Relaxed structures: P-3m1 ZrS2(0001) on Fm-3m K2O(110)

10 cells of ZrS2(0001) on 4 of K2O(110), with [1-100] along [001]; the film is strained by −0.6% and −2.6% in the plane and +1.7% along its normal. The learned potential PET-MAD placed the film on the substrate, for up to three pairs of terminations. DFT then relaxed up to 6 Å on each side of the interface, with the rest of the substrate held and the rest of the film rigid, and the same atoms of each slab alone.

The interface (72 K, 36 O, 80 S and 40 Zr atoms), relaxed in r2SCAN+rVV10:
228
Lattice="0 6.3315 0 -17.9082 0 0 0 0 56" pbc="T T F"
K -15.669 1.493 7.316
K -11.191 1.493 7.316
K -6.715 1.493 7.316
K -2.237 1.493 7.316
K -15.666 4.839 7.314
K -11.189 4.839 7.314
K -6.712 4.839 7.314
K -2.235 4.839 7.314
O -13.434 6.33 7.593
O -8.957 6.33 7.593
O -4.479 6.33 7.593
O -0.002 6.33 7.593
O -15.674 3.165 9.507
O -11.197 3.165 9.507
O -6.72 3.165 9.507
O -2.243 3.165 9.507
K -13.433 1.598 9.64
K -8.956 1.598 9.64
K -4.479 1.598 9.64
K -0.002 1.598 9.64
K -13.43 4.733 9.644
K -8.953 4.733 9.644
K -4.476 4.733 9.644
K 0.001 4.733 9.644
O -13.431 0 11.856
O -8.954 0 11.856
O -4.477 0 11.856
O 0 0 11.856
K -15.67 1.583 11.856
K -11.193 1.583 11.856
K -6.716 1.583 11.856
K -2.239 1.583 11.856
K -15.67 4.749 11.856
K -11.193 4.749 11.856
K -6.716 4.749 11.856
K -2.239 4.749 11.856
K -13.431 1.583 14.094
K -8.954 1.583 14.094
K -4.477 1.583 14.094
K 0 1.583 14.094
O -15.67 3.166 14.094
O -11.193 3.166 14.094
O -6.716 3.166 14.094
O -2.239 3.166 14.094
K -13.431 4.749 14.094
K -8.954 4.749 14.094
K -4.477 4.749 14.094
K 0 4.749 14.094
O -13.431 0 16.333
O -8.954 0 16.333
O -4.477 0 16.333
O 0 0 16.333
K -15.67 1.583 16.333
K -11.193 1.583 16.333
K -6.716 1.583 16.333
K -2.239 1.583 16.333
K -15.67 4.749 16.333
K -11.193 4.749 16.333
K -6.716 4.749 16.333
K -2.239 4.749 16.333
K -13.431 1.583 18.571
K -8.954 1.583 18.571
K -4.477 1.583 18.571
K 0 1.583 18.571
O -15.67 3.166 18.571
O -11.193 3.166 18.571
O -6.716 3.166 18.571
O -2.239 3.166 18.571
K -13.431 4.749 18.571
K -8.954 4.749 18.571
K -4.477 4.749 18.571
K 0 4.749 18.571
O -13.434 6.329 20.729
O -8.952 6.328 20.728
O -4.476 6.325 20.744
O 0 6.326 20.745
K -15.671 1.576 20.818
K -11.194 1.57 20.813
K -6.718 1.571 20.818
K -2.238 1.569 20.835
K -15.674 4.759 20.832
K -11.192 4.756 20.818
K -6.708 4.754 20.827
K -2.239 4.75 20.821
K -17.887 1.607 23.027
K -13.419 1.607 23.003
K -8.968 1.608 23.002
K -4.5 1.604 23.021
K -13.433 4.694 23
K -8.949 4.696 22.995
K -4.46 4.693 23.024
K -0.018 4.696 23.025
O -2.239 3.146 23.08
O -15.671 3.155 23.088
O -11.192 3.156 23.057
O -6.716 3.154 23.074
O -13.424 6.309 24.923
O -8.958 6.309 24.92
O -4.476 6.318 24.967
O -0.002 6.319 24.972
K -15.615 1.478 25.43
K -6.771 1.484 25.433
K -2.246 1.499 25.368
K -15.68 4.789 25.418
K -11.19 4.766 25.389
K -6.702 4.787 25.415
K -11.191 1.495 25.467
K -2.237 4.851 25.491
S -3.997 6.242 28.045
S -0.378 6.242 28.038
S -16.514 3.078 28.059
S -12.926 3.07 28.061
S -9.352 3.07 28.061
S -5.766 3.076 28.062
S -2.186 3.079 28.072
S -14.693 6.238 28.105
S -7.584 6.238 28.114
S -11.137 6.238 28.151
Zr -2.184 0.945 29.546
Zr -16.541 0.957 29.571
Zr -12.949 0.975 29.62
Zr -9.336 0.976 29.624
Zr -5.739 0.96 29.579
Zr -14.723 4.143 29.592
Zr -11.14 4.134 29.609
Zr -7.558 4.141 29.596
Zr -3.977 4.161 29.578
Zr -0.395 4.163 29.576
S -14.745 2.048 31.045
S -7.536 2.047 31.05
S -3.961 2.051 31.024
S -0.407 2.052 31.021
S -16.514 5.2 31.042
S -5.765 5.2 31.045
S -2.185 5.201 31.035
S -11.142 2.046 31.065
S -12.935 5.197 31.058
S -9.346 5.197 31.06
S -16.513 3.116 34.003
S -12.931 3.116 34.003
S -9.349 3.116 34.003
S -5.768 3.116 34.003
S -2.186 3.116 34.003
S -14.722 6.282 34.003
S -11.14 6.282 34.003
S -7.559 6.282 34.003
S -3.977 6.282 34.003
S -0.395 6.282 34.003
Zr -16.513 1.016 35.472
Zr -12.931 1.016 35.472
Zr -9.35 1.016 35.472
Zr -5.768 1.016 35.472
Zr -2.186 1.016 35.472
Zr -14.722 4.181 35.472
Zr -11.14 4.181 35.472
Zr -7.559 4.181 35.472
Zr -3.977 4.181 35.472
Zr -0.396 4.181 35.472
S -14.722 2.081 36.941
S -11.14 2.081 36.941
S -7.559 2.081 36.941
S -3.977 2.081 36.941
S -0.395 2.081 36.941
S -16.513 5.247 36.941
S -12.931 5.247 36.941
S -9.349 5.247 36.941
S -5.768 5.247 36.941
S -2.186 5.247 36.941
S -16.513 3.116 39.959
S -12.931 3.116 39.959
S -9.349 3.116 39.959
S -5.768 3.116 39.959
S -2.186 3.116 39.959
S -14.722 6.282 39.959
S -11.14 6.282 39.959
S -7.559 6.282 39.959
S -3.977 6.282 39.959
S -0.395 6.282 39.959
Zr -16.513 1.016 41.427
Zr -12.931 1.016 41.427
Zr -9.35 1.016 41.427
Zr -5.768 1.016 41.427
Zr -2.186 1.016 41.427
Zr -14.722 4.181 41.427
Zr -11.14 4.181 41.427
Zr -7.559 4.181 41.427
Zr -3.977 4.181 41.427
Zr -0.396 4.181 41.427
S -14.722 2.081 42.896
S -11.14 2.081 42.896
S -7.559 2.081 42.896
S -3.977 2.081 42.896
S -0.395 2.081 42.896
S -16.513 5.247 42.896
S -12.931 5.247 42.896
S -9.349 5.247 42.896
S -5.768 5.247 42.896
S -2.186 5.247 42.896
S -16.513 3.14 45.815
S -12.931 3.14 45.815
S -9.35 3.14 45.815
S -5.768 3.14 45.815
S -2.186 3.14 45.815
S -14.722 6.306 45.815
S -11.14 6.306 45.815
S -7.559 6.306 45.815
S -3.977 6.306 45.815
S -0.395 6.306 45.815
Zr -16.516 1.031 47.276
Zr -12.934 1.031 47.276
Zr -9.353 1.031 47.276
Zr -5.771 1.031 47.276
Zr -2.19 1.031 47.276
Zr -14.725 4.197 47.276
Zr -11.144 4.197 47.276
Zr -7.562 4.197 47.276
Zr -3.98 4.197 47.276
Zr -0.399 4.197 47.276
S -14.722 2.102 48.744
S -11.141 2.102 48.744
S -7.559 2.102 48.744
S -3.977 2.102 48.744
S -0.396 2.102 48.744
S -16.513 5.268 48.744
S -12.931 5.268 48.744
S -9.35 5.268 48.744
S -5.768 5.268 48.744
S -2.187 5.268 48.744

The strained slab of P-3m1 ZrS2(0001) alone (80 S and 40 Zr atoms), relaxed in r2SCAN+rVV10:
120
Lattice="0 6.3315 0 -17.9082 0 0 0 0 33.6" pbc="T T F"
S -16.513 3.064 6.502
S -12.933 3.065 6.504
S -9.352 3.066 6.504
S -5.77 3.066 6.504
S -2.191 3.064 6.503
S -14.724 6.231 6.504
S -11.143 6.231 6.504
S -7.561 6.23 6.504
S -3.979 6.231 6.504
S -0.399 6.233 6.502
Zr -16.511 0.962 7.972
Zr -12.929 0.964 7.973
Zr -9.348 0.964 7.97
Zr -5.766 0.965 7.97
Zr -2.184 0.964 7.974
Zr -14.722 4.13 7.972
Zr -11.14 4.13 7.973
Zr -7.559 4.13 7.973
Zr -3.977 4.131 7.973
Zr -0.395 4.129 7.964
S -14.724 2.03 9.436
S -11.141 2.029 9.436
S -7.56 2.029 9.435
S -3.978 2.03 9.436
S -0.396 2.031 9.433
S -16.515 5.194 9.433
S -12.932 5.195 9.436
S -9.35 5.196 9.435
S -5.769 5.196 9.436
S -2.185 5.194 9.434
S -16.509 3.091 12.358
S -12.928 3.091 12.358
S -9.346 3.091 12.358
S -5.764 3.091 12.358
S -2.183 3.091 12.358
S -14.718 6.257 12.358
S -11.137 6.257 12.358
S -7.555 6.257 12.358
S -3.974 6.257 12.358
S -0.392 6.257 12.358
Zr -16.509 0.99 13.827
Zr -12.928 0.99 13.827
Zr -9.346 0.99 13.827
Zr -5.764 0.99 13.827
Zr -2.183 0.99 13.827
Zr -14.719 4.156 13.827
Zr -11.137 4.156 13.827
Zr -7.555 4.156 13.827
Zr -3.974 4.156 13.827
Zr -0.392 4.156 13.827
S -14.719 2.056 15.295
S -11.137 2.056 15.295
S -7.555 2.056 15.295
S -3.974 2.056 15.295
S -0.392 2.056 15.295
S -16.509 5.221 15.295
S -12.928 5.221 15.295
S -9.346 5.221 15.295
S -5.764 5.221 15.295
S -2.183 5.221 15.295
S -16.509 3.091 18.313
S -12.928 3.091 18.313
S -9.346 3.091 18.313
S -5.764 3.091 18.313
S -2.183 3.091 18.313
S -14.718 6.257 18.313
S -11.137 6.257 18.313
S -7.555 6.257 18.313
S -3.974 6.257 18.313
S -0.392 6.257 18.313
Zr -16.509 0.99 19.782
Zr -12.928 0.99 19.782
Zr -9.346 0.99 19.782
Zr -5.764 0.99 19.782
Zr -2.183 0.99 19.782
Zr -14.719 4.156 19.782
Zr -11.137 4.156 19.782
Zr -7.555 4.156 19.782
Zr -3.974 4.156 19.782
Zr -0.392 4.156 19.782
S -14.719 2.056 21.25
S -11.137 2.056 21.25
S -7.555 2.056 21.25
S -3.974 2.056 21.25
S -0.392 2.056 21.25
S -16.509 5.221 21.25
S -12.928 5.221 21.25
S -9.346 5.221 21.25
S -5.764 5.221 21.25
S -2.183 5.221 21.25
S -16.509 3.115 24.17
S -12.928 3.115 24.17
S -9.346 3.115 24.17
S -5.764 3.115 24.17
S -2.183 3.115 24.17
S -14.719 6.281 24.17
S -11.137 6.281 24.17
S -7.555 6.281 24.17
S -3.974 6.281 24.17
S -0.392 6.281 24.17
Zr -16.513 1.006 25.631
Zr -12.931 1.006 25.631
Zr -9.349 1.006 25.631
Zr -5.768 1.006 25.631
Zr -2.186 1.006 25.631
Zr -14.722 4.171 25.631
Zr -11.14 4.171 25.631
Zr -7.559 4.171 25.631
Zr -3.977 4.171 25.631
Zr -0.395 4.171 25.631
S -14.719 2.077 27.098
S -11.137 2.077 27.098
S -7.556 2.077 27.098
S -3.974 2.077 27.098
S -0.392 2.077 27.098
S -16.51 5.242 27.098
S -12.928 5.242 27.098
S -9.347 5.242 27.098
S -5.765 5.242 27.098
S -2.183 5.242 27.098
